Relaxed structures from a DFT study of Ga on Hf's site near the interface of amorphous HfO2 on amorphous InGaZn4O7

They can include metastable forms and reference structures, such as a clean host or a free molecule. Learned potentials proposed many of the starting structures, and made any amorphous part.

A periodic cell (Ga23Hf79In22O314Zn88, net moment 1 μB), relaxed in HSE06:
526
Lattice="11 11 0 -11 11 0 0 0 26.5684" pbc="T T T"
O -6.619 8.593 0.171
O 4.369 8.6 0.156
O -0.049 7.107 0.547
O -0.06 18.09 0.55
O 2.927 6.478 0.672
O 2.924 17.477 0.681
In 1.469 2.496 0.846
O -1.281 9.48 0.828
In 1.443 13.478 0.807
O -4.226 8.938 0.92
O 6.762 8.949 0.915
O -1.288 20.479 0.877
Zn 0.193 10.742 1.02
Zn -3.655 7.072 1.11
Zn -3.67 18.081 1.105
Zn 0.162 21.767 1.055
O -4.842 5.523 1.317
O -4.844 16.525 1.321
Zn -5.094 12.763 1.423
Zn 5.9 12.755 1.394
O 1.282 15.437 1.449
O 1.29 4.454 1.477
Zn -8.149 8.354 1.479
Zn 2.844 8.355 1.466
O -9.146 9.949 1.531
O -5.842 10.953 1.521
O 5.128 10.955 1.499
O 1.831 9.924 1.635
In -3.009 10.482 1.553
In 7.983 10.482 1.566
O -0.132 1.566 2.02
Zn 4.415 6.02 1.978
O -0.137 12.555 1.988
Zn 4.422 17.031 1.979
Zn -0.824 7.915 2.172
Zn -7.68 11.056 2.174
Zn 3.304 11.055 2.188
Zn -0.829 18.904 2.178
O -3.171 12.405 2.268
O 7.823 12.404 2.286
O 2.613 12.864 2.445
Zn -5.464 9.128 2.5
Zn 5.523 9.143 2.496
O -8.374 12.862 2.473
O -5.592 14.199 2.594
O 5.408 14.189 2.566
O -2.109 4.101 2.684
Zn -4.089 4.342 2.698
Ga -1.692 13.338 2.743
O -2.106 15.099 2.679
Zn -4.086 15.349 2.699
Ga -1.697 2.341 2.759
O -2.558 7.225 2.778
O -2.57 18.223 2.777
O -6.766 7.794 2.906
O 4.233 7.797 2.892
Zn 1.486 5.162 3.216
Zn 1.48 16.155 3.185
O 3.463 5.41 3.627
O -3.947 9.941 3.569
O 7.038 9.944 3.568
O 3.459 16.399 3.605
Zn 0.989 1.842 3.717
O 0.124 6.492 3.667
Zn 0.987 12.832 3.695
In -7.255 14.195 3.737
In 3.737 14.198 3.704
O 0.121 17.491 3.656
O -0.744 9.158 3.91
O -0.748 20.156 3.921
O -7.023 10.586 4.033
O 3.988 10.585 4.031
In -1.953 5.686 4.116
In -1.952 16.683 4.11
O 1.739 3.518 4.445
Zn 8.207 8.645 4.391
Zn -2.786 8.652 4.41
Zn -5.218 11.19 4.414
Zn 5.786 11.232 4.394
O 1.728 14.512 4.42
O -1.038 1.874 4.498
O -1.031 12.868 4.483
O -3.911 4.878 4.613
Ga 3.628 7.046 4.606
O 2.19 8.342 4.62
O -3.902 15.868 4.621
Ga 3.606 18.021 4.625
O 2.184 19.348 4.589
Zn -0.862 10.93 4.72
Zn 10.139 10.935 4.715
Ga 0.398 7.944 4.773
Ga 0.402 18.939 4.771
O -5.971 13.064 5.044
O 5.016 13.086 5.031
O -9.734 11.297 5.096
O 1.269 11.299 5.104
Ga -8.273 10.023 5.179
Ga 2.732 10.031 5.178
Zn -4.627 14.357 5.492
Zn 6.365 14.373 5.497
O -2.722 7.184 5.664
O -5.965 7.377 5.731
O 5.054 7.385 5.714
O -2.714 18.184 5.655
O -0.951 15.953 5.847
Zn 1.049 4.679 5.915
O -0.954 4.955 5.856
Zn 1.056 15.677 5.887
Zn -1.427 3.058 6.092
Zn -4.475 6.149 6.073
O -2.09 10.419 6.121
O 8.898 10.44 6.113
Zn -1.43 14.053 6.083
Zn -4.47 17.14 6.074
O 2.386 17.088 6.222
O 2.372 6.087 6.287
O -4.993 10.827 6.408
O 6.011 10.874 6.387
Ga 1.194 1.343 6.648
O 0.064 7.936 6.576
O 0.09 18.936 6.579
Zn 5.364 9 6.74
Ga 1.181 12.353 6.65
O -3.224 13.414 6.735
O 7.772 13.439 6.739
Zn -5.684 8.951 6.839
Zn -6.317 12.302 6.774
Zn 4.669 12.338 6.769
O 0.468 2.985 6.93
O -7.735 9.49 6.901
O 3.316 9.517 6.888
Ga -3.315 11.5 6.945
Ga 7.686 11.532 6.938
O 0.467 14.002 6.925
O -5.641 15.514 6.889
O 5.364 15.515 6.891
In -1.541 6.57 7.316
In -1.532 17.564 7.3
Zn -0.823 20.574 7.339
Zn -0.806 9.579 7.384
O -8.137 12.118 7.39
O 2.85 12.141 7.399
Zn 3.711 5.311 7.492
Zn 3.724 16.342 7.466
Zn 2.021 18.69 7.544
Zn 1.977 7.663 7.553
O 0.126 0.29 7.717
O 0.096 11.331 7.732
O -3.375 5.558 7.988
O -3.363 16.535 7.973
O 6.344 8.362 8.351
In -4.427 14.672 8.421
In 6.58 14.7 8.435
O -4.721 8.359 8.451
Ga -8.333 10.467 8.49
Ga 2.678 10.475 8.465
O -5.755 13.024 8.512
O 5.232 13.062 8.51
Zn 0.649 3.903 8.716
O -0.326 5.58 8.72
O 7.689 11.289 8.748
Zn 0.658 14.907 8.715
O -0.327 16.58 8.722
O -1.633 19.406 8.724
O -1.614 8.417 8.776
O 1.449 9.121 8.805
O -3.294 11.265 8.755
O 3.5 17.901 8.783
O 2.613 4.173 8.893
O 3.487 6.92 8.864
O 2.614 15.182 8.905
O 1.472 20.095 8.883
Zn -7.668 13.384 9.202
Zn 3.312 13.388 9.217
Ga 0.251 0.946 9.441
Zn 4.639 8.371 9.451
Ga 0.274 11.943 9.466
In -4.266 6.522 9.602
O -6.814 10.264 9.635
O 4.214 10.27 9.589
Zn -5.242 11.51 9.594
Zn 5.761 11.564 9.586
In -4.251 17.479 9.585
Zn -6.433 8.332 9.689
O -0.292 2.616 9.829
In 7.686 9.377 9.793
O -8.946 11.822 9.807
O 2.079 11.786 9.831
In -3.273 9.362 9.858
O -0.206 13.623 9.884
O -5.649 15.935 10.012
O 5.36 15.961 10.053
In -0.128 19.952 10.235
In -0.052 8.981 10.293
Ga -0.713 5.953 10.45
O -0.862 10.916 10.421
O 10.101 10.9 10.358
Zn -2.734 12.382 10.4
Zn 8.256 12.39 10.439
O -3.629 14.159 10.386
O 7.357 14.157 10.408
In 3.308 16.558 10.428
Ga -0.726 16.938 10.447
In 3.301 5.535 10.452
O 6.079 8.004 10.843
O -2.563 6.148 10.851
O -2.565 17.146 10.861
O 0.545 7.153 11.023
O -4.76 8.065 10.961
O -4.067 11.016 11.096
O 6.899 11.021 11.089
O -6.953 13.171 11.051
O 4.029 13.165 11.058
O 0.487 18.167 11.067
Zn -5.432 14.398 11.367
Zn 5.554 14.392 11.363
In 3.382 11.01 11.518
In -7.683 11.096 11.532
O -2.079 19.909 11.471
Zn -2.58 4.313 11.64
O -7.261 7.338 11.594
O -1.999 8.915 11.558
Zn -2.561 15.302 11.611
O -0.583 4.602 11.716
O -0.539 15.593 11.72
Zn -0.216 2.684 11.784
O 1.598 9.845 11.838
Zn -0.202 13.654 11.845
O -9.433 9.988 11.964
O 2.282 4.686 12.079
O 3.72 6.955 12.086
Zn 2.055 7.995 12.146
Zn 2.046 19.142 12.05
Zn 9.463 10.657 12.223
O -1.918 12.667 12.227
O 2.41 15.707 12.151
Zn -1.572 10.68 12.299
O 9.102 12.637 12.278
Zn 2.737 2.786 12.437
Zn -2.752 7.393 12.493
Ga 5.19 7.983 12.544
Zn 2.765 13.665 12.507
Zn -2.71 18.422 12.521
Ga -5.839 8.061 12.596
O 4.744 9.76 12.568
O -6.294 9.867 12.607
Zn -4.625 10.849 12.933
Zn 6.396 10.818 12.949
Zn 0.632 16.6 12.979
O 1.004 1.981 13.068
Zn 0.495 5.536 13.094
O -5.892 15.117 13.139
O 0.978 12.845 13.199
O 5.179 15.029 13.188
O -4.495 7.056 13.443
O 6.536 7.072 13.428
O 3.82 11.995 13.421
O -7.38 12.065 13.462
O -2.83 15.159 13.531
O -2.807 4.136 13.568
Zn 3.462 5.298 13.605
Zn 1.037 10.829 13.568
O -4.556 12.714 13.639
O 1.343 7.212 13.742
Zn -9.949 11.016 13.729
Ga -2.823 13.322 13.746
O 1.469 18.269 13.666
O -1.473 6.663 13.825
O 6.587 12.635 13.804
Ga 8.304 13.312 13.847
Zn 3.521 15.987 13.77
O -1.432 17.758 13.84
O -0.773 21.053 13.87
Zn -4.483 5.101 14.023
O -0.812 10.076 14.006
Zn -4.531 16.115 14.012
Zn -0.36 8.181 14.253
O 7.19 9.624 14.31
Zn -0.218 19.204 14.283
O -3.911 9.685 14.359
O 2.979 3.368 14.458
O 2.987 14.161 14.476
O -6.484 8.253 14.64
Zn 4.117 10.325 14.609
Zn -6.951 10.362 14.582
O 0.019 15.496 14.608
O -0.058 4.38 14.718
O 2.231 9.834 14.659
Hf -6.222 13.32 14.651
Hf 4.867 13.257 14.715
O 4.546 8.323 14.832
O -8.841 9.846 14.93
O -1.864 12.426 14.981
Hf 1.18 2.841 15.073
Hf 1.06 13.933 15.1
O 9.305 12.56 15.183
Hf -1.711 16.409 15.344
Hf -1.7 5.381 15.411
O 3.085 5.989 15.421
Hf 2.449 7.987 15.396
Hf 8.785 10.345 15.388
O 3.135 16.865 15.423
Hf 2.562 18.805 15.359
Hf -4.498 7.879 15.507
Hf 6.521 7.9 15.518
Hf -2.367 10.408 15.462
O -3.712 16.943 15.628
O 0.981 1.02 15.715
O -3.725 5.944 15.656
O 0.51 8.072 16.048
O -2.449 8.331 15.993
O 4.858 11.709 16.028
O -6.284 11.752 15.969
O 5.188 14.843 16.018
O -5.794 14.85 15.976
O 0.642 18.854 16.09
O -2.475 19.367 16.107
O -2.671 14.807 16.182
O -2.73 3.837 16.262
O 0.04 12.985 16.446
O -3.564 11.68 16.532
O 7.621 11.45 16.615
O -0.665 21.002 16.585
O 1.95 14.62 16.819
O 1.931 3.474 16.889
Hf -9.643 10.374 16.91
Hf 3.502 4.82 17.017
O 5.338 6.484 17.011
O -5.68 6.557 17.008
O -5.089 9.13 16.99
Hf -2.047 13.122 17.039
O -8.091 8.803 17.149
O 5.969 9.059 17.102
O -1.179 6.111 17.222
Hf 8.811 13.109 17.195
Hf 3.517 15.843 17.159
O -1.186 17.046 17.168
O 2.916 8.793 17.289
O -1.447 10.251 17.267
Hf -4.353 4.687 17.393
Hf -0.896 8.155 17.423
Hf -4.335 15.65 17.4
Hf -0.843 19.057 17.459
Hf -5.192 11.139 17.634
Hf 5.903 11.062 17.686
O 2.166 11.915 17.948
O -0.714 3.539 18.071
O -8.993 11.767 18.135
Hf 4.534 7.855 18.191
Hf -6.527 7.972 18.176
Ga 2.092 10.18 18.221
O -0.843 1.033 18.31
Hf 0.966 13.428 18.334
O 7.262 13.8 18.283
O -3.618 13.851 18.299
O -0.801 14.537 18.289
O 3.032 6.225 18.416
O 3.024 17.326 18.423
O -0.853 12.033 18.525
O -6.093 15.223 18.463
O 4.931 15.242 18.527
Hf 0.946 2.357 18.552
O 0.479 9.292 18.604
O 0.4 20.396 18.617
O -3.346 5.773 18.803
O -3.354 16.826 18.762
O -6.325 9.913 18.915
O 4.629 9.917 18.905
O -2.188 19.649 18.941
O -2.16 8.439 19.048
O -3.64 11.163 19.034
O 7.454 11.199 19.078
Hf -1.435 5.117 19.232
O -5.906 12.513 19.187
O 5.139 12.479 19.244
O 2.321 14.837 19.267
Hf -1.486 16.146 19.261
O 2.278 3.754 19.399
O 0.31 17.868 19.364
O 0.321 6.808 19.491
Hf -1.824 10.483 19.501
Hf 9.356 10.608 19.577
O -5.408 7.43 19.84
O 5.625 7.461 19.856
Hf -6.812 14.223 20.075
Hf 4.165 14.21 20.09
Hf 1.858 5.61 20.188
O 2.324 10.253 20.223
Hf 1.823 16.668 20.16
Hf -3.386 7.575 20.348
Hf 7.669 7.717 20.322
Hf -3.808 12.986 20.255
Hf 7.187 12.963 20.301
O -2.361 3.581 20.35
O 0.634 12.976 20.427
Hf 1.048 19.753 20.386
O 0.592 1.956 20.53
Hf 0.953 8.599 20.452
Hf -6.656 10.96 20.54
O -2.424 14.695 20.491
O -8.617 10.294 20.572
Hf 4.391 10.947 20.569
O -2.042 12.127 20.74
O -0.088 4.619 20.783
O 2.685 7.546 20.767
O -0.074 15.689 20.773
O 2.689 18.562 20.762
O 8.951 12.088 20.862
O -2.067 6.297 21.007
O -0.202 10.249 20.999
O -2.037 17.424 20.981
O 3.295 12.571 21.127
O -5.111 14.381 21.108
O 5.875 14.365 21.126
O -0.147 21.309 21.054
O 3.626 5.028 21.242
O -7.669 12.646 21.168
O 3.593 16.006 21.208
O -2.732 9.474 21.277
O 8.34 9.49 21.306
O -4.869 11.504 21.42
O 6.151 11.487 21.453
Hf -0.978 13.713 21.491
Hf -1.019 2.696 21.583
Hf -6.34 7.34 21.685
Hf 4.681 7.32 21.702
Hf 1.503 11.639 21.7
Hf -9.422 11.697 21.836
O -6.322 9.419 21.875
O 4.671 9.418 21.889
O -0.131 7.899 22.121
O -0.06 18.956 22.082
O -4.336 7.952 22.197
O 6.681 7.974 22.181
O 1.388 5.87 22.36
O 1.397 16.899 22.353
Hf -0.802 5.819 22.523
Hf -0.789 16.854 22.502
O -5.25 5.839 22.645
O 5.787 5.854 22.669
Hf -4.477 10.03 22.722
O -3.169 13.452 22.694
O 7.862 13.508 22.681
O 1.677 9.641 22.806
Hf -1.194 9.792 22.799
Hf 6.568 10.014 22.754
O -0.153 12.133 22.856
Hf -1.122 20.826 22.856
O -0.159 1.123 22.955
O 1.76 3.24 22.986
O -9.392 9.709 23.001
O 1.774 14.277 22.967
Hf -4.425 15.015 22.96
Hf 6.544 15.027 22.985
O -0.704 3.876 23.233
Hf 2.989 4.656 23.19
O -0.696 14.871 23.174
Hf 2.995 15.69 23.169
O 3.568 7.192 23.382
Hf 1.532 7.667 23.442
O 3.565 18.209 23.387
Hf 1.541 18.695 23.44
O -2.732 5.439 23.494
O -2.703 16.445 23.47
O -2.745 10.829 23.551
O 8.27 10.842 23.576
O 4.63 14.446 23.63
O -6.353 14.453 23.643
O 2.338 11.952 23.661
O -2.204 8.231 23.799
O -8.635 11.967 23.779
O -2.172 19.232 23.793
Hf -3.921 7.043 24.115
Hf -3.898 18.037 24.104
O -5.286 11.545 24.226
O 5.724 11.545 24.227
Hf 0.55 13.443 24.419
Hf 0.543 2.443 24.489
O -0.037 6.677 24.501
O -4.997 8.844 24.521
O 6.03 8.849 24.521
O -0.025 17.698 24.486
O -0.171 9.582 24.621
Hf -3.236 12.469 24.637
Hf 7.756 12.471 24.663
O -0.224 20.64 24.745
Hf 4.043 12.842 24.821
Zn -1.873 4.087 24.937
O 2.464 5.64 24.902
Hf 1.833 10.418 24.866
Hf -6.938 12.851 24.855
Zn -1.85 15.074 24.891
O 2.486 16.624 24.913
Hf -9.167 10.413 24.99
O -3.809 14.537 24.974
O 7.164 14.526 24.985
O -1.463 2.055 25.125
O -1.439 13.037 25.073
O 2.179 8.419 25.214
O -5.424 6.082 25.267
O 5.585 6.1 25.274
O 2.161 19.396 25.257
Hf -7.104 7.147 25.502
Hf 3.897 7.143 25.493
O 2.402 2.873 25.595
Hf -1.154 8.072 25.63
O 2.381 13.822 25.561
Hf -1.154 19.068 25.645
O 3.631 10.974 25.688
O 0.002 15.06 25.715
O -0.015 4.064 25.761
O -7.344 10.996 25.758
O -2.806 6.974 25.917
O -2.816 17.977 25.916
O 0.829 11.797 25.994
O 0.821 0.855 26.051
Hf -5.453 10.15 26.075
Hf 5.532 10.154 26.069
O -3.727 11.345 26.302
O 7.254 11.367 26.324
O 5.076 13.557 26.348
Zn -5.094 15.372 26.256
Zn 5.877 15.361 26.268
Hf 1.076 5.616 26.414
O -5.887 13.57 26.373
Hf 1.079 16.616 26.399
